Relaxed structures from a DFT study of an O vacancy near the interface of HfO2 on Si(001)

They can include metastable forms and reference structures, such as a clean host or a free molecule. Learned potentials proposed many of the starting structures, and made any amorphous part.

A periodic cell (H4Hf39O89Si104, charge +2), relaxed in HSE06:
236
Lattice="10.8885 0 0 0 10.8885 0 -0.3885 -0.5417 31.6355" pbc="T T T"
O 1.299 9.347 0.154
O 1.189 4.161 0.254
Si 7.615 8.365 0.394
Si 0.134 10.476 0.417
Si 5.33 10.685 0.415
Si 2.369 3.059 0.572
Si 10.847 5.178 0.645
Si 5.805 4.961 0.738
Si 2.354 8.216 0.696
Si 7.411 3.167 0.753
Si 1.2 1.306 1.698
Si 9.296 9.471 1.699
Si 6.501 1.315 1.836
Si 9.285 4.014 1.92
Si 3.946 4.098 1.935
Si 6.667 6.786 1.903
Si 3.898 9.492 1.878
Si 1.105 6.738 1.969
Si 7.983 -0.029 3.111
Si 2.53 0.011 3.18
Si 10.696 2.597 3.155
Si 5.255 8.119 3.23
Si 10.598 8.143 3.203
Si 5.191 2.644 3.278
Si 2.557 5.438 3.272
Si 8.033 5.462 3.289
Si 9.324 1.295 4.542
Si 1.167 4.009 4.531
Si 1.133 9.514 4.515
Si 6.64 9.508 4.528
Si 3.852 1.309 4.631
Si 6.607 4.052 4.562
Si 3.885 6.798 4.621
Si 9.358 6.795 4.656
Si 5.269 -0.049 5.917
Si 10.676 -0.045 5.916
Si 7.979 2.682 5.902
Si 5.247 5.407 5.94
Si 10.736 5.393 5.926
Si 2.494 8.163 5.915
Si 7.963 8.161 5.942
Si 2.502 2.69 5.951
Si 1.138 1.323 7.281
Si 6.619 1.325 7.283
Si 3.881 4.049 7.305
Si 9.345 4.043 7.26
Si 1.182 6.769 7.301
Si 6.609 6.786 7.281
Si 3.886 9.494 7.267
Si 9.33 9.498 7.308
Si 2.527 -0.029 8.609
Si 5.256 2.682 8.648
Si 10.689 2.695 8.637
Si 7.992 5.421 8.601
Si 5.232 8.129 8.633
Si 7.971 -0.029 8.665
Si 2.539 5.416 8.676
Si 10.69 8.125 8.652
Si 3.864 1.317 9.991
Si 9.343 1.346 10.006
Si 1.159 4.041 10.018
Si 6.64 4.077 9.965
Si 3.917 6.771 10.029
Si 9.332 6.751 10.006
Si 1.192 9.496 9.978
Si 6.58 9.488 10.004
Si 10.738 -0.013 11.327
Si 8.001 2.749 11.335
Si 7.923 8.084 11.339
Si 5.207 -0.035 11.361
Si 2.524 2.674 11.372
Si 5.29 5.393 11.367
Si 10.701 5.408 11.385
Si 2.544 8.146 11.353
Si 6.56 1.429 12.611
Si 9.329 9.485 12.568
Si 3.918 4.025 12.706
Si 1.221 6.763 12.708
Si 1.178 1.325 12.771
Si 9.348 4.064 12.78
Si 6.612 6.726 12.791
Si 3.87 9.482 12.767
Si 7.96 0.037 13.785
Si 10.667 8.138 13.936
Si -0.139 2.729 14.144
Si 5.26 2.706 14.121
Si 2.628 5.404 14.074
Si 5.204 8.079 14.119
Si 2.532 -0.029 14.159
Si 7.984 5.374 14.197
Si 6.662 9.584 15.142
Si 9.212 1.331 15.258
Si 9.465 6.76 15.411
Si 1.109 9.42 15.38
Si 3.96 1.291 15.539
Si 1.296 4.089 15.507
Si 6.575 4.043 15.606
Si 3.9 6.72 15.606
Si 8.12 8.356 16.411
Si 10.329 -0.264 16.489
Si 1.974 7.633 16.62
Si 5.55 -0.015 16.745
Si 0.351 5.874 16.71
Si 7.664 2.297 16.752
Si 2.931 2.965 16.846
Si 5.118 5.24 17.105
O 9.181 9.521 17.174
O 6.63 1.109 17.32
O 7.029 7.714 17.391
O 4.038 4.01 17.582
H 8.371 2.83 17.944
O 10.609 0.466 17.96
H 2.164 8.076 18.02
O 5.005 9.912 18.006
O 2.451 2.321 18.31
O 0.066 5.43 18.252
O 5.659 5.876 18.535
Hf 5.935 8.029 19.017
Hf 9.229 10.269 19.214
Hf 0.958 1.434 19.397
O 7.666 9.096 19.461
O 1.68 10.369 19.527
O 3.821 7.928 19.608
O 10.565 2.898 19.744
Hf 3.66 10.021 19.704
O 8.688 6.25 19.791
O 8.125 0.941 19.868
O 5.787 3.522 19.946
O 4.532 1.019 20.005
Hf 3.916 3.059 19.957
Hf 10.192 4.918 19.979
O 10.115 8.819 20.232
Hf 6.945 5.078 20.373
O 3.059 4.779 20.504
O 10.496 0.444 20.747
O 8.536 3.876 20.678
O 6.552 7.122 20.697
O 5.405 9.584 20.707
Hf 6.393 0.539 20.862
O 2.129 2.107 20.955
Hf 8.446 7.879 21.136
Hf 3.149 6.757 21.168
Hf 9.207 2.074 21.355
O 0.62 5.296 21.445
Hf 0.788 9.668 21.47
O 1.455 7.737 21.599
O 2.881 10.161 21.633
O 7.555 9.945 21.912
O 7.283 1.916 22.108
O 4.075 2.946 22.213
Hf 1.823 3.789 22.317
O 9.151 6.235 22.347
O 4.417 7.597 22.322
O 6.603 5.064 22.354
O -0.176 2.825 22.524
O 5.292 0.407 22.699
Hf 3.299 0.886 22.745
O 10.07 8.669 22.724
Hf 5.677 9.011 22.836
O 3.146 5.404 22.96
Hf 0.148 6.732 23.014
O 7.447 7.945 23.191
O 0.928 -0.326 23.314
O 9.162 0.793 23.401
Hf 5.032 4.377 23.449
O 2.053 2.214 23.64
Hf 8.621 9.74 23.742
O 0.905 5.02 24.027
Hf 7.807 5.995 24.005
Hf 6.864 1.438 24.07
Hf 0.193 1.48 24.085
O 1.635 7.686 24.332
O 3.295 -0.255 24.447
O 6.297 3.27 24.428
O 6.712 10.313 24.471
O 5.756 5.969 24.573
O 9.938 6.645 24.796
O 4.953 8.584 24.764
Hf 2.643 5.971 24.976
O 3.725 4.158 25.178
O 8.568 4.447 25.181
Hf 1.642 9.572 25.274
O 5.115 1.386 25.521
O 0.276 2.855 25.527
O 8.925 9.615 25.686
O 0.743 0.415 25.791
O 8.027 1.467 25.769
Hf 10.526 4.787 25.765
O 7.666 7.087 25.768
Hf 4.784 10.307 25.886
Hf 5.694 7.269 26.152
O 1.423 5.651 26.536
O 3.667 6.831 26.492
Hf 4.33 2.889 26.605
Hf 9.437 7.763 26.57
O 0.365 8.688 26.705
Hf 7.763 3.271 26.794
O 3.066 9.533 26.759
O 5.895 4.13 26.925
O 6.216 9.201 27.036
Hf 8.02 -0.145 27.312
O 9.753 3.377 27.308
Hf 0.452 1.816 27.379
O 2.453 2.69 27.435
O 9.885 5.975 27.471
O 4.495 0.386 27.905
O 9.819 0.479 27.877
O 7.083 1.68 27.991
Hf 2.341 6.655 28.144
O 6.138 6.72 28.119
O 8.914 8.885 28.192
O 1.424 0.214 28.548
O 7.82 4.306 28.697
O 3.652 5.25 28.695
Hf -0.068 9.719 28.733
O 4.738 2.923 28.81
Hf 3.131 9.947 28.8
Hf 5.846 4.866 28.903
Hf 10.021 4.614 29.013
O 1.652 8.474 28.977
O 0.454 2.98 29.103
O 6.94 -0.463 29.175
Hf 2.411 3.635 29.245
O 1.161 5.377 29.17
O 4.359 8.424 29.176
Hf 6.347 8.469 29.218
Hf 5.667 1.149 29.31
O 7.473 7.346 30.498
O 10.197 10.247 30.527
O 4.418 -0.076 30.602
O 2.731 2.397 30.764
O 5.373 4.846 30.807
H 7.201 2.292 30.891
O 9.751 5.097 30.902
H 2.617 7.002 31.17
O 6.054 8.992 31.543

A periodic cell (H4Hf39O89Si104, charge +1, net moment 1 μB), relaxed in HSE06:
236
Lattice="10.8885 0 0 0 10.8885 0 -0.3885 -0.5417 31.6355" pbc="T T T"
O 1.312 9.348 0.165
O 1.196 4.16 0.287
Si 7.631 8.383 0.39
Si 0.155 10.486 0.417
Si 5.358 10.71 0.416
Si 2.394 3.074 0.578
Si 5.824 4.976 0.729
Si 10.868 5.192 0.669
Si 2.376 8.227 0.704
Si 7.433 3.184 0.757
Si 1.222 1.317 1.7
Si 9.315 9.483 1.699
Si 6.522 1.334 1.846
Si 9.299 4.029 1.933
Si 3.97 4.113 1.941
Si 6.684 6.8 1.9
Si 3.919 9.512 1.877
Si 1.13 6.752 1.985
Si 8.002 -0.017 3.115
Si 2.547 0.022 3.185
Si 10.714 2.606 3.158
Si 5.271 8.132 3.228
Si 10.614 8.157 3.208
Si 5.209 2.659 3.287
Si 2.579 5.448 3.283
Si 8.043 5.476 3.296
Si 9.342 1.305 4.547
Si 1.182 4.019 4.536
Si 1.148 9.526 4.521
Si 6.655 9.518 4.53
Si 3.866 1.321 4.636
Si 6.621 4.065 4.572
Si 3.904 6.813 4.627
Si 9.371 6.808 4.66
Si 5.282 -0.04 5.921
Si 10.69 -0.035 5.923
Si 7.994 2.692 5.907
Si 5.261 5.419 5.949
Si 10.748 5.402 5.93
Si 2.507 8.173 5.921
Si 7.975 8.172 5.947
Si 2.515 2.699 5.957
Si 1.151 1.333 7.289
Si 6.631 1.334 7.287
Si 3.892 4.06 7.311
Si 9.358 4.053 7.266
Si 1.193 6.777 7.305
Si 6.622 6.797 7.288
Si 3.899 9.504 7.273
Si 9.342 9.507 7.313
Si 2.538 -0.021 8.617
Si 10.7 2.703 8.644
Si 8.002 5.429 8.609
Si 5.242 8.137 8.64
Si 7.981 -0.021 8.671
Si 5.265 2.691 8.652
Si 2.547 5.424 8.683
Si 10.7 8.132 8.657
Si 3.874 1.327 9.998
Si 9.352 1.354 10.012
Si 1.168 4.048 10.026
Si 6.647 4.084 9.971
Si 3.924 6.78 10.035
Si 9.342 6.759 10.013
Si 1.2 9.503 9.985
Si 6.589 9.495 10.01
Si 10.745 -0.006 11.334
Si 8.005 2.753 11.339
Si 7.932 8.091 11.346
Si 5.216 -0.028 11.366
Si 2.53 2.678 11.382
Si 5.293 5.398 11.372
Si 10.707 5.413 11.392
Si 2.55 8.153 11.361
Si 6.57 1.431 12.619
Si 9.336 9.494 12.577
Si 3.924 4.029 12.715
Si 1.228 6.766 12.714
Si 1.183 1.328 12.783
Si 9.352 4.066 12.782
Si 6.616 6.733 12.793
Si 3.873 9.496 12.772
Si 7.968 0.042 13.803
Si 10.674 8.146 13.94
Si 5.261 2.698 14.126
Si 2.627 5.403 14.082
Si 5.209 8.093 14.116
Si 2.539 -0.023 14.177
Si -0.142 2.731 14.15
Si 7.985 5.377 14.195
Si 6.663 9.592 15.154
Si 9.221 1.332 15.282
Si 9.462 6.768 15.404
Si 1.111 9.42 15.396
Si 1.292 4.081 15.51
Si 3.955 1.305 15.561
Si 6.58 4.036 15.597
Si 3.903 6.737 15.593
Si 8.121 8.359 16.422
Si 10.337 -0.265 16.522
Si 1.97 7.621 16.627
Si 0.332 5.863 16.706
Si 5.545 -0.009 16.759
Si 7.666 2.302 16.77
Si 2.905 2.966 16.885
Si 5.107 5.236 17.061
O 9.193 9.505 17.185
O 6.638 1.107 17.311
O 7.021 7.712 17.386
O 3.982 4.078 17.506
O 10.628 0.437 17.993
H 8.384 2.843 17.95
H 2.179 8.058 18.026
O 5.011 9.924 18.022
O -0.009 5.407 18.224
O 2.413 2.301 18.309
O 5.68 5.84 18.497
Hf 5.955 8.027 19.044
Hf 9.275 10.219 19.258
Hf 1.002 1.41 19.452
O 7.69 9.059 19.472
O 1.675 10.312 19.545
O 3.865 7.88 19.606
O 5.939 3.273 19.678
Hf 3.653 9.986 19.733
O 8.139 0.888 19.848
O 10.55 2.849 19.788
O 8.615 6.203 19.807
Hf 10.107 4.87 19.956
O 4.468 1.007 20.078
Hf 4.053 3.135 20.227
Hf 6.798 5.003 20.258
O 10.125 8.733 20.267
O 2.611 4.557 20.512
O 8.459 3.851 20.722
O 6.538 7.108 20.733
O 5.425 9.562 20.688
O 10.497 0.378 20.775
Hf 6.378 0.532 20.822
O 2.12 1.973 21.055
O 4.962 5.062 21.222
Hf 3.312 6.589 21.158
Hf 8.413 7.822 21.163
Hf 9.185 2.035 21.337
O 0.376 5.267 21.515
Hf 0.828 9.569 21.485
O 1.514 7.633 21.6
O 2.901 10.088 21.658
O 7.553 9.93 21.917
O 7.269 1.867 22.063
O 4.151 2.833 22.262
Hf 1.662 3.776 22.262
O 9.083 6.253 22.436
O 4.385 7.607 22.383
O -0.226 2.793 22.545
O 5.287 0.361 22.694
Hf 3.276 0.885 22.716
O 10.09 8.661 22.766
Hf 5.667 9.02 22.828
O 3.017 5.378 22.951
Hf 0.143 6.732 23.006
O 0.957 -0.352 23.33
Hf 5.026 4.518 23.265
O 7.434 7.968 23.252
O 9.147 0.796 23.416
O 2.036 2.222 23.642
Hf 8.606 9.745 23.741
Hf 6.854 1.494 24.039
Hf 0.204 1.456 24.086
O 6.368 3.382 24.131
O 0.854 5.019 24.061
Hf 7.869 6.021 24.111
O 1.629 7.689 24.353
O 3.303 -0.212 24.482
O 5.798 6.025 24.472
O 6.705 10.358 24.512
O 9.942 6.654 24.845
O 4.949 8.618 24.771
Hf 2.615 5.961 24.95
O 3.789 4.216 25.107
O 8.583 4.449 25.266
Hf 1.674 9.58 25.261
O 5.15 1.481 25.483
O 0.251 2.839 25.537
O 8.928 9.615 25.698
O 0.765 0.411 25.809
O 7.999 1.512 25.779
Hf 10.543 4.786 25.793
O 7.671 7.086 25.853
Hf 4.827 10.361 25.85
Hf 5.682 7.292 26.12
Hf 4.338 2.965 26.537
O 3.674 6.823 26.466
O 1.444 5.628 26.556
Hf 9.467 7.778 26.593
O 0.388 8.706 26.73
O 3.11 9.524 26.754
Hf 7.819 3.274 26.864
O 5.951 4.132 26.891
O 6.215 9.197 27.038
Hf 8.041 -0.139 27.311
Hf 0.484 1.824 27.377
O 2.479 2.712 27.404
O 9.803 3.388 27.366
O 9.925 5.996 27.519
O 4.529 0.398 27.877
O 9.843 0.491 27.875
O 7.148 1.689 28.048
Hf 2.364 6.663 28.126
O 6.12 6.723 28.106
O 8.936 8.908 28.21
O 1.457 0.225 28.555
O 7.841 4.327 28.738
O 3.685 5.261 28.664
Hf -0.04 9.733 28.727
O 4.756 2.943 28.789
Hf 3.157 9.946 28.755
Hf 5.866 4.875 28.89
Hf 10.088 4.633 29.043
O 1.68 8.479 28.977
O 0.516 2.987 29.12
O 6.943 -0.464 29.165
Hf 2.467 3.637 29.228
O 1.213 5.384 29.197
O 4.378 8.439 29.208
Hf 6.358 8.47 29.193
Hf 5.677 1.159 29.29
O 7.48 7.358 30.497
O 10.225 10.262 30.53
O 4.458 -0.039 30.612
O 2.768 2.428 30.778
O 5.376 4.855 30.799
H 7.24 2.301 30.905
O 9.783 5.123 30.928
H 2.638 7.007 31.183
O 6.08 9.015 31.563

A periodic cell (H4Hf39O89Si104), relaxed in HSE06:
236
Lattice="10.8885 0 0 0 10.8885 0 -0.3885 -0.5417 31.6355" pbc="T T T"
O 1.337 9.354 0.176
O 1.192 4.156 0.311
Si 7.641 8.399 0.399
Si 0.166 10.48 0.402
Si 5.385 10.737 0.44
Si 2.397 3.075 0.581
Si 5.838 4.979 0.727
Si 10.866 5.196 0.666
Si 2.399 8.232 0.71
Si 7.45 3.19 0.771
Si 1.225 1.315 1.697
Si 9.333 9.486 1.705
Si 6.542 1.349 1.874
Si 9.306 4.039 1.948
Si 3.981 4.115 1.939
Si 6.693 6.806 1.901
Si 3.937 9.523 1.883
Si 1.14 6.756 1.98
Si 8.021 -0.012 3.125
Si 2.552 0.024 3.185
Si 10.723 2.608 3.161
Si 5.28 8.136 3.232
Si 10.628 8.16 3.212
Si 5.218 2.67 3.298
Si 2.588 5.451 3.28
Si 8.046 5.484 3.305
Si 1.192 4.022 4.536
Si 1.158 9.53 4.526
Si 6.666 9.522 4.532
Si 3.871 1.326 4.637
Si 9.354 1.31 4.556
Si 6.627 4.074 4.582
Si 3.91 6.816 4.628
Si 9.38 6.814 4.663
Si 5.288 -0.036 5.92
Si 10.699 -0.032 5.93
Si 8 2.696 5.912
Si 10.755 5.404 5.93
Si 2.515 8.175 5.925
Si 2.521 2.702 5.959
Si 5.264 5.425 5.956
Si 7.983 8.175 5.951
Si 1.159 1.337 7.292
Si 6.635 1.336 7.29
Si 3.897 4.062 7.315
Si 9.364 4.057 7.268
Si 1.198 6.779 7.307
Si 6.628 6.802 7.292
Si 3.906 9.507 7.274
Si 9.347 9.51 7.318
Si 2.545 -0.019 8.617
Si 10.704 2.705 8.646
Si 8.006 5.432 8.61
Si 5.247 8.141 8.642
Si 7.983 -0.02 8.674
Si 5.268 2.691 8.656
Si 2.55 5.424 8.686
Si 10.704 8.132 8.66
Si 3.878 1.326 10.003
Si 9.354 1.356 10.011
Si 1.17 4.048 10.03
Si 6.651 4.087 9.97
Si 3.927 6.782 10.034
Si 9.343 6.759 10.017
Si 1.204 9.506 9.982
Si 6.592 9.497 10.016
Si 10.747 -0.006 11.331
Si 8.008 2.754 11.339
Si 5.216 -0.031 11.374
Si 2.531 2.677 11.384
Si 5.296 5.4 11.37
Si 10.706 5.412 11.395
Si 7.933 8.091 11.351
Si 2.552 8.155 11.357
Si 6.571 1.433 12.618
Si 9.341 9.495 12.576
Si 3.924 4.033 12.71
Si 1.226 6.773 12.708
Si 1.181 1.326 12.784
Si 9.351 4.063 12.787
Si 6.614 6.732 12.797
Si 3.871 9.489 12.778
Si 7.974 0.045 13.797
Si 10.674 8.145 13.943
Si 5.259 2.703 14.121
Si 2.625 5.412 14.069
Si 5.205 8.085 14.126
Si 2.53 -0.03 14.178
Si -0.14 2.727 14.157
Si 7.982 5.373 14.198
Si 6.668 9.593 15.141
Si 9.225 1.321 15.29
Si 9.459 6.766 15.402
Si 1.103 9.416 15.408
Si 3.951 1.305 15.542
Si 1.299 4.095 15.497
Si 6.573 4.036 15.599
Si 3.897 6.717 15.602
Si 8.105 8.346 16.42
Si 10.316 10.601 16.544
Si 1.967 7.613 16.631
Si 5.537 -0.012 16.734
Si 0.323 5.859 16.712
Si 7.661 2.298 16.763
Si 2.897 2.96 16.867
Si 5.104 5.22 17.09
O 9.17 9.488 17.185
O 6.616 1.116 17.301
O 6.979 7.667 17.328
O 4.014 4.012 17.544
O 10.592 0.409 18.01
H 8.361 2.836 17.955
H 2.181 8.044 18.029
O 4.988 9.907 17.955
O 2.321 2.306 18.246
O -0.026 5.401 18.22
O 5.65 5.812 18.51
Hf 5.972 7.98 19.036
Hf 9.235 10.208 19.294
Hf 0.994 1.391 19.449
O 7.731 8.956 19.419
O 1.679 10.298 19.534
O 3.897 7.901 19.587
Hf 3.68 10.001 19.699
O 10.541 2.82 19.777
O 8.106 0.883 19.864
O 4.341 1.068 19.94
O 8.607 6.146 19.869
Hf 10.123 4.845 19.978
O 5.999 3.017 20.071
Hf 3.972 3.17 20.218
O 10.128 8.733 20.297
O 2.52 4.569 20.498
Hf 6.862 4.956 20.506
O 5.493 9.719 20.61
O 6.534 7.111 20.745
O 10.501 0.36 20.776
Hf 6.269 0.873 20.753
O 8.528 3.811 20.797
O 2.098 1.986 21.047
O 4.858 5.059 21.08
Hf 3.335 6.613 21.142
Hf 8.402 7.832 21.178
Hf 9.233 1.99 21.384
O 0.361 5.266 21.547
Hf 0.857 9.565 21.472
O 1.523 7.635 21.59
O 2.94 10.086 21.628
O 7.625 9.883 21.889
O 7.343 1.882 22.149
O 4.054 2.883 22.242
Hf 1.685 3.799 22.291
O 4.423 7.67 22.32
O 9.114 6.294 22.447
O 5.264 0.468 22.63
O -0.193 2.794 22.559
Hf 3.23 0.879 22.722
Hf 5.709 9.101 22.738
O 10.155 8.693 22.823
O 3.053 5.426 22.942
Hf 0.161 6.745 23.017
Hf 5.069 4.55 23.175
O 7.424 7.957 23.249
O 1.05 -0.302 23.291
O 9.232 0.762 23.41
O 2.051 2.235 23.672
Hf 8.619 9.744 23.713
Hf 7.811 5.984 24.016
Hf 0.228 1.459 24.097
Hf 6.816 1.507 24.063
O 0.885 5.021 24.065
O 6.227 3.347 24.219
O 1.651 7.701 24.354
O 6.675 10.364 24.435
O 3.319 -0.236 24.473
O 5.731 6.007 24.47
O 4.974 8.609 24.741
Hf 2.645 5.952 24.949
O 9.975 6.649 24.857
O 3.723 4.211 25.14
O 8.574 4.433 25.226
Hf 1.681 9.569 25.247
O 5.132 1.434 25.513
O 0.255 2.841 25.549
O 8.873 9.604 25.699
O 0.766 0.398 25.808
O 7.991 1.506 25.769
Hf 10.531 4.793 25.776
O 7.657 7.031 25.822
Hf 4.83 10.324 25.837
Hf 5.682 7.277 26.08
Hf 4.33 2.965 26.506
O 1.435 5.63 26.549
O 3.672 6.828 26.485
Hf 9.428 7.762 26.558
O 0.361 8.71 26.723
O 3.105 9.503 26.748
Hf 7.803 3.283 26.839
O 5.934 4.138 26.897
O 6.235 9.204 27.026
Hf 8.032 -0.14 27.307
Hf 0.478 1.819 27.374
O 2.477 2.689 27.406
O 9.782 3.382 27.36
O 9.912 5.991 27.514
O 4.521 0.372 27.891
O 9.841 0.477 27.868
O 7.138 1.699 28.034
Hf 2.333 6.64 28.106
O 6.112 6.729 28.1
O 8.915 8.89 28.207
O 1.451 0.207 28.554
O 7.829 4.334 28.729
O 3.668 5.263 28.682
Hf -0.048 9.708 28.689
Hf 3.151 9.93 28.738
O 4.739 2.943 28.794
Hf 5.853 4.881 28.876
Hf 10.069 4.624 29.028
O 1.684 8.454 28.965
O 0.504 2.973 29.116
O 6.953 -0.453 29.167
Hf 2.465 3.624 29.215
O 1.195 5.363 29.196
Hf 6.394 8.475 29.165
Hf 5.665 1.159 29.274
O 4.426 8.497 29.26
O 7.488 7.375 30.51
O 10.23 10.227 30.517
O 4.494 0.016 30.662
O 2.757 2.43 30.781
O 5.389 4.854 30.801
H 7.281 2.301 30.931
O 9.775 5.109 30.927
H 2.662 7.009 31.193
O 6.112 9.046 31.615
